Relaxed structures: Fr2ScTlBr6

One point defect at a time was put into Fr2ScTlBr6: Sc-on-Br antisite; Tl interstitial. The perfect cell has 30 atoms. Its lattice was held, and the atoms relaxed.

Fr2ScTlBr6 (Fm-3m), relaxed in r2SCAN:
{"group": "Fm-3m", "cell": {"a": 11.641}, "sites": [["Br", "24e", 0, 0, 0.2723], ["Fr", "8c", 0.25, 0.25, 0.25], ["Sc", "4b", 0, 0, 0.5], ["Tl", "4a", 0, 0, 0]]}

Fr2ScTlBr6 (Fm-3m), relaxed in r2SCAN+D3(BJ)-ATM:
{"group": "Fm-3m", "cell": {"a": 11.565}, "sites": [["Br", "24e", 0, 0, 0.2715], ["Fr", "8c", 0.25, 0.25, 0.25], ["Sc", "4b", 0, 0, 0.5], ["Tl", "4a", 0, 0, 0]]}

A neutral Sc-on-Br antisite in Fr2ScTlBr6 (Fm-3m), 30-atom cell, spin-polarized, relaxed in r2SCAN:
30
Lattice="0 -5.8206 -5.8206 0 -5.8206 5.8206 -17.4618 0 5.8206" pbc="T T T"
Br -5.779 -5.821 -3.167
Br -0.081 -5.821 -2.65
Br -5.779 -8.987 0
Br -0.081 -8.471 0
Tl -16.801 -5.821 0
Sc -13.807 -5.821 0
Sc -11.233 -5.821 0
Br -8.65 -5.821 0
Tl -5.578 -5.821 0
Br -2.618 -5.821 0
Br -0.081 -3.17 0
Br -5.779 -2.654 0
Br -12.279 -5.821 2.521
Br -0.081 -5.821 2.65
Fr -15.007 -8.731 2.91
Fr -8.284 -8.731 2.91
Fr -2.72 -8.731 2.91
Fr -15.007 -2.91 2.91
Fr -8.284 -2.91 2.91
Fr -2.72 -2.91 2.91
Br -5.779 -5.821 3.167
Br -12.279 -9.121 5.821
Sc -17.452 -5.821 5.821
Br -14.814 -5.821 5.821
Tl -11.712 -5.821 5.821
Br -8.43 -5.821 5.821
Sc -5.684 -5.821 5.821
Br -3.107 -5.821 5.821
Br -12.279 -2.521 5.821
Br -12.279 -5.821 9.121

A neutral Sc-on-Br antisite in Fr2ScTlBr6 (Fm-3m), 30-atom cell, spin-polarized, relaxed in PBEsol:
30
Lattice="0 -5.7369 -5.7369 0 -5.7369 5.7369 -17.2108 0 5.7369" pbc="T T T"
Br -5.654 -5.737 -3.105
Br -0.06 -5.737 -2.632
Br -5.654 -8.842 0
Br -0.06 -8.369 0
Tl -16.66 -5.737 0
Sc -13.658 -5.737 0
Sc -11.121 -5.737 0
Br -8.562 -5.737 0
Tl -5.517 -5.737 0
Br -2.582 -5.737 0
Br -0.06 -3.104 0
Br -5.654 -2.632 0
Br -12.213 -5.737 2.478
Br -0.06 -5.737 2.632
Fr -14.792 -8.605 2.868
Fr -8.056 -8.605 2.868
Fr -2.629 -8.605 2.868
Fr -14.792 -2.868 2.868
Fr -8.056 -2.868 2.868
Fr -2.629 -2.868 2.868
Br -5.654 -5.737 3.105
Br -12.213 -8.996 5.737
Sc -17.192 -5.737 5.737
Br -14.587 -5.737 5.737
Tl -11.541 -5.737 5.737
Br -8.288 -5.737 5.737
Sc -5.578 -5.737 5.737
Br -3.004 -5.737 5.737
Br -12.213 -2.478 5.737
Br -12.213 -5.737 8.996

A neutral Sc-on-Br antisite in Fr2ScTlBr6 (Fm-3m), 30-atom cell, spin-polarized, relaxed in r2SCAN+D3(BJ)-ATM:
30
Lattice="0 -5.7827 -5.7827 0 -5.7827 5.7827 -17.3481 0 5.7827" pbc="T T T"
Br -5.738 -5.783 -3.138
Br -0.083 -5.783 -2.644
Br -5.738 -8.921 0
Br -0.083 -8.427 0
Tl -16.697 -5.783 0
Sc -13.717 -5.783 0
Sc -11.16 -5.783 0
Br -8.59 -5.783 0
Tl -5.537 -5.783 0
Br -2.599 -5.783 0
Br -0.083 -3.138 0
Br -5.738 -2.645 0
Br -12.192 -5.783 2.52
Br -0.083 -5.783 2.644
Fr -14.904 -8.674 2.891
Fr -8.276 -8.674 2.891
Fr -2.722 -8.674 2.891
Fr -14.904 -2.891 2.891
Fr -8.276 -2.891 2.891
Fr -2.722 -2.891 2.891
Br -5.738 -5.783 3.138
Br -12.192 -9.046 5.783
Sc -17.331 -5.783 5.783
Br -14.705 -5.783 5.783
Tl -11.612 -5.783 5.783
Br -8.375 -5.783 5.783
Sc -5.632 -5.783 5.783
Br -3.057 -5.783 5.783
Br -12.192 -2.52 5.783
Br -12.192 -5.783 9.046

A neutral Tl interstitial in Fr2ScTlBr6 (Fm-3m), 30-atom cell, spin-polarized, relaxed in r2SCAN:
{"group": "Immm", "cell": {"a": 8.232, "b": 8.232, "c": 34.924}, "sites": [["Br", "4j", 0, 0.5, 0.076], ["Br", "4j", 0, 0.5, 0.2552], ["Br", "4j", 0, 0.5, 0.4069], ["Br", "8n", 0.249, 0.2881, 0], ["Br", "16o", 0.2261, 0.2689, 0.3293], ["Fr", "4i", 0, 0, 0.107], ["Fr", "4i", 0, 0, 0.2512], ["Fr", "4i", 0, 0, 0.4141], ["Sc", "2d", 0, 0.5, 0], ["Sc", "4j", 0, 0.5, 0.3307], ["Tl", "2a", 0, 0, 0], ["Tl", "2b", 0, 0.5, 0.5], ["Tl", "4j", 0, 0.5, 0.1659]]}

A neutral Tl interstitial in Fr2ScTlBr6 (Fm-3m), 30-atom cell, spin-polarized, relaxed in PBEsol:
{"group": "Immm", "cell": {"a": 8.113, "b": 8.113, "c": 34.422}, "sites": [["Br", "4j", 0, 0.5, 0.0762], ["Br", "4j", 0, 0.5, 0.2547], ["Br", "4j", 0, 0.5, 0.4073], ["Br", "8n", 0.2496, 0.2115, 0.5], ["Br", "16o", 0.2271, 0.2678, 0.3292], ["Fr", "4i", 0, 0, 0.1076], ["Fr", "4i", 0, 0, 0.2512], ["Fr", "4i", 0, 0, 0.4137], ["Sc", "2d", 0, 0.5, 0], ["Sc", "4j", 0, 0.5, 0.3308], ["Tl", "2a", 0, 0, 0], ["Tl", "2b", 0, 0.5, 0.5], ["Tl", "4j", 0, 0.5, 0.1659]]}

A neutral Tl interstitial in Fr2ScTlBr6 (Fm-3m), 30-atom cell, spin-polarized, relaxed in r2SCAN+D3(BJ)-ATM:
{"group": "Immm", "cell": {"a": 8.178, "b": 8.178, "c": 34.696}, "sites": [["Br", "4j", 0, 0.5, 0.0762], ["Br", "4j", 0, 0.5, 0.2547], ["Br", "4j", 0, 0.5, 0.4071], ["Br", "8n", 0.2493, 0.2116, 0.5], ["Br", "16o", 0.2266, 0.2681, 0.3292], ["Fr", "4i", 0, 0, 0.1068], ["Fr", "4i", 0, 0, 0.2512], ["Fr", "4i", 0, 0, 0.4144], ["Sc", "2d", 0, 0.5, 0], ["Sc", "4j", 0, 0.5, 0.3306], ["Tl", "2a", 0, 0, 0], ["Tl", "2b", 0, 0.5, 0.5], ["Tl", "4j", 0, 0.5, 0.1658]]}
